Relaxed point defects in Pb16Zr12RuTi3O48 (P1)

Each is one defect in a periodic cell, named by the atoms that it adds and removes. Nearby atoms may have rearranged, and its site needn't be the most stable one. Unless it was free, the lattice is the bulk crystal's, which may come from another functional.

One interstitial H atom (HO48Pb16RuTi3Zr12, net moment 1 μB), relaxed in r2SCAN with the lattice free:
81
Lattice="-10.1534 -0.0119 0.0996 -13.7083 3.6694 -8.8208 -16.9767 -8.872 -8.8222" pbc="T T T"
Zr -34.102 -5.476 -16.82
Pb -27.258 -6.038 -15.423
O -30.046 -4.52 -15.425
O -34.927 -4.603 -15.24
O -27.266 -3.212 -14.817
Pb -32.249 -3.291 -14.286
O -28.829 -6.75 -13.774
Zr -25.525 -3.719 -13.568
Pb -23.926 -6.951 -13.221
O -31.586 -5.459 -13.154
O -26.421 -5.504 -13.187
Pb -27.201 -0.833 -13.074
O -23.767 -4 -12.626
Ti -30.55 -1.089 -12.361
O -21.355 -2.738 -12.226
Pb -28.724 -4.211 -12.044
O -26.518 -2.752 -11.983
O -29.018 -1.442 -11.516
Zr -22.089 -4.663 -11.384
Pb -23.547 -1.632 -11.147
O -21.448 -0.215 -11.094
O -23.079 -6.384 -10.984
O -28.041 -6.308 -10.906
O -26.504 -0.272 -10.904
O -20.312 -4.963 -10.434
O -23.782 1.161 -10.439
Zr -23.797 -8.256 -10.19
O -17.832 -3.685 -9.974
Ti -27.048 -2.058 -10.04
Pb -18.662 0.855 -10.003
O -22.889 -3.563 -9.877
Pb -25.5 -5.136 -9.832
O -25.512 -2.481 -9.214
Zr -18.734 -5.569 -9.147
Zr -22.128 0.669 -9.104
O -19.459 -7.422 -8.818
Pb -20.523 -2.625 -8.812
O -17.849 -1.092 -8.824
Pb -27.122 -8.831 -8.74
O -24.793 -7.343 -8.683
O -23.031 -1.097 -8.712
O -20.315 0.201 -8.286
O -16.912 -5.765 -8.22
Ru -23.782 -2.873 -8.168
Pb -15.527 0.282 -7.791
O -17.84 1.467 -7.789
Pb -22.233 -5.757 -7.657
O -14.352 -4.699 -7.746
O -12.729 1.815 -7.717
O -19.599 -4.559 -7.578
O -22.062 -3.339 -7.18
O -15.303 2.754 -7.23
Zr -15.31 -6.438 -6.911
Zr -18.772 -0.284 -6.904
Pb -17.288 -3.53 -6.614
O -19.658 -2.079 -6.488
O -14.49 -2.262 -6.443
H -14.574 -3.186 -6.163
O -16.926 -0.647 -6.052
Zr -13.66 2.413 -5.817
Ti -20.398 -3.842 -5.735
O -11.165 -5.484 -5.584
Pb -12.069 -1.035 -5.635
O -14.412 0.501 -5.619
O -9.406 0.848 -5.535
O -16.307 -5.432 -5.394
O -18.834 -4.247 -4.906
Zr -15.37 -1.167 -4.662
O -11.163 -2.939 -4.445
O -16.372 -2.938 -4.281
O -13.569 -1.625 -3.795
Zr -10.262 1.488 -3.606
Pb -8.429 -1.842 -3.37
O -11.159 -0.308 -3.356
O -5.965 -0.046 -3.295
O -8.448 1.092 -2.759
Zr -11.85 -2.124 -2.501
Pb -13.585 0.815 -2.149
O -7.599 -1.26 -1.209
O -2.617 -1.091 -1.134
O -4.998 0.222 -0.536
